Relaxed structures: Fddd RuGa2(010) on P4/mmm Ca3BN3(110)

2 cells of RuGa2(010) on 1 of Ca3BN3(110), with [101] along [1-10]; the film is strained by +3.0% and −3.5% in the plane and +0.8% along its normal. The learned potential PET-MAD placed the film on the substrate, for up to three pairs of terminations. DFT then relaxed up to 6 Å on each side of the interface, with the rest of the substrate held and the rest of the film rigid, and the same atoms of each slab alone.

The interface (9 B, 27 Ca, 44 Ga, 27 N and 22 Ru atoms), relaxed in r2SCAN+rVV10:
129
Lattice="5.0128 0 0 0 8.0988 0 0 0 57.6" pbc="T T F"
Ca 2.508 2.194 6.89
N 5.007 2.688 6.946
B 0 4.04 6.898
Ca 2.509 5.897 6.891
N 0.003 5.391 6.954
Ca 0.003 8.097 7.028
N 2.503 8.093 7.001
Ca 0 2.271 9.402
N 2.504 2.705 9.412
B 2.507 4.05 9.406
N 2.509 5.395 9.416
Ca 0.002 5.825 9.403
N 0 8.097 9.414
Ca 2.507 8.096 9.448
Ca 0 0 11.913
N 2.506 0 11.913
Ca 2.506 2.25 11.913
N 0 2.703 11.913
B 0 4.049 11.913
N 0 5.396 11.913
Ca 2.506 5.848 11.913
N 0 0 14.419
Ca 2.506 0 14.419
Ca 0 2.25 14.419
N 2.506 2.703 14.419
B 2.506 4.049 14.419
N 2.506 5.396 14.419
Ca 0 5.848 14.419
Ca 0 0 16.925
N 2.506 0 16.925
Ca 2.506 2.25 16.925
N 0 2.703 16.925
B 0 4.049 16.925
N 0 5.396 16.925
Ca 2.506 5.848 16.925
N 0 0 19.432
Ca 2.506 0 19.432
Ca 0 2.25 19.432
N 2.506 2.703 19.432
B 2.506 4.049 19.432
N 2.506 5.396 19.432
Ca 0 5.848 19.432
Ca 0 0 21.938
N 2.506 0 21.938
Ca 2.506 2.25 21.938
N 0 2.703 21.938
B 0 4.049 21.938
N 0 5.396 21.938
Ca 2.506 5.848 21.938
Ca 0.003 2.256 24.411
N 2.509 2.686 24.41
B 2.51 4.035 24.415
N 2.511 5.385 24.398
Ca 0.004 5.816 24.403
Ca 2.51 8.086 24.428
N 0.003 8.086 24.507
N 0.004 2.675 26.704
B 0.008 4.026 26.726
N 0.012 5.376 26.691
Ca 0.006 8.066 26.91
Ca 2.518 2.329 27.102
Ca 2.512 5.693 27.09
N 2.511 8.06 27.192
Ga 2.556 8.051 29.132
Ga 0.029 3.959 29.171
Ru 2.537 3.968 29.818
Ru 0.037 8.018 29.917
Ga 1.293 1.958 30.527
Ga 3.786 5.978 30.507
Ga 3.806 1.953 30.928
Ga 1.275 5.975 30.934
Ru 2.543 8.012 31.802
Ru 0.036 3.96 31.88
Ga 2.543 3.961 32.418
Ga 0.037 8.011 32.447
Ga 1.295 1.941 33.256
Ga 3.793 5.979 33.251
Ru 3.799 1.922 33.842
Ru 1.289 5.993 33.84
Ga 0.035 3.959 34.543
Ga 2.542 8.008 34.543
Ga 2.54 3.959 35.203
Ga 0.034 8.009 35.203
Ru 1.291 1.932 35.903
Ru 3.797 5.982 35.903
Ga 3.799 1.938 36.518
Ga 1.293 5.988 36.518
Ga 0.039 3.963 37.34
Ga 2.545 8.012 37.34
Ru 2.543 3.958 37.954
Ru 0.037 8.007 37.954
Ga 1.288 1.934 38.653
Ga 3.795 5.983 38.653
Ga 3.793 1.935 39.312
Ga 1.287 5.984 39.312
Ru 0.038 3.957 40.012
Ru 2.544 8.007 40.012
Ga 2.546 3.963 40.627
Ga 0.04 8.012 40.627
Ga 1.292 1.938 41.45
Ga 3.798 5.988 41.45
Ru 3.797 1.933 42.063
Ru 1.29 5.982 42.063
Ga 0.035 3.959 42.762
Ga 2.542 8.008 42.762
Ga 2.54 3.959 43.422
Ga 0.034 8.009 43.422
Ru 1.291 1.932 44.122
Ru 3.797 5.982 44.122
Ga 3.799 1.938 44.736
Ga 1.293 5.988 44.736
Ga 0.039 3.963 45.559
Ga 2.545 8.012 45.559
Ru 2.547 3.957 46.124
Ru 0.04 8.006 46.124
Ga 1.288 1.935 46.877
Ga 3.794 5.984 46.877
Ga 3.794 1.934 47.518
Ga 1.287 5.983 47.518
Ru 0.04 3.957 48.123
Ru 2.546 8.006 48.123
Ga 2.549 3.963 48.94
Ga 0.042 8.013 48.94
Ga 1.294 1.94 49.775
Ga 3.801 5.989 49.775
Ru 3.802 1.934 50.055
Ru 1.296 5.983 50.055
Ga 0.035 3.962 50.846
Ga 2.542 8.011 50.846

The strained slab of Fddd RuGa2(010) alone (44 Ga and 22 Ru atoms), relaxed in r2SCAN+rVV10:
66
Lattice="5.0128 0 0 0 8.0988 0 0 0 35.84" pbc="T T F"
Ga 0.048 3.926 7.069
Ga 2.555 7.975 7.069
Ru 2.555 3.925 7.721
Ru 0.048 7.975 7.721
Ga 1.301 1.901 8.438
Ga 3.808 5.95 8.438
Ga 3.808 1.901 8.826
Ga 1.301 5.95 8.826
Ru 0.048 3.925 9.764
Ru 2.554 7.975 9.764
Ga 2.555 3.926 10.306
Ga 0.048 7.976 10.306
Ga 1.3 1.902 11.168
Ga 3.807 5.951 11.168
Ru 3.807 1.9 11.747
Ru 1.3 5.95 11.747
Ga 0.045 3.926 12.448
Ga 2.551 7.975 12.448
Ga 2.55 3.927 13.107
Ga 0.043 7.976 13.107
Ru 1.3 1.9 13.808
Ru 3.807 5.949 13.808
Ga 3.809 1.906 14.422
Ga 1.302 5.955 14.422
Ga 0.048 3.93 15.245
Ga 2.555 7.98 15.245
Ru 2.553 3.925 15.859
Ru 0.047 7.974 15.859
Ga 1.298 1.901 16.558
Ga 3.804 5.951 16.558
Ga 3.803 1.902 17.217
Ga 1.296 5.952 17.217
Ru 0.047 3.924 17.917
Ru 2.554 7.974 17.917
Ga 2.556 3.93 18.532
Ga 0.049 7.98 18.532
Ga 1.302 1.906 19.355
Ga 3.808 5.955 19.355
Ru 3.806 1.901 19.968
Ru 1.3 5.95 19.968
Ga 0.045 3.926 20.667
Ga 2.551 7.975 20.667
Ga 2.55 3.927 21.327
Ga 0.043 7.976 21.327
Ru 1.3 1.9 22.026
Ru 3.807 5.949 22.026
Ga 3.809 1.906 22.641
Ga 1.302 5.955 22.641
Ga 0.048 3.93 23.464
Ga 2.555 7.98 23.464
Ru 2.556 3.924 24.029
Ru 0.05 7.974 24.029
Ga 1.297 1.902 24.782
Ga 3.804 5.951 24.782
Ga 3.803 1.901 25.423
Ga 1.297 5.951 25.423
Ru 0.05 3.924 26.028
Ru 2.556 7.974 26.028
Ga 2.558 3.931 26.845
Ga 0.052 7.98 26.845
Ga 1.304 1.907 27.68
Ga 3.811 5.956 27.68
Ru 3.812 1.901 27.96
Ru 1.306 5.951 27.96
Ga 0.045 3.929 28.751
Ga 2.551 7.978 28.751
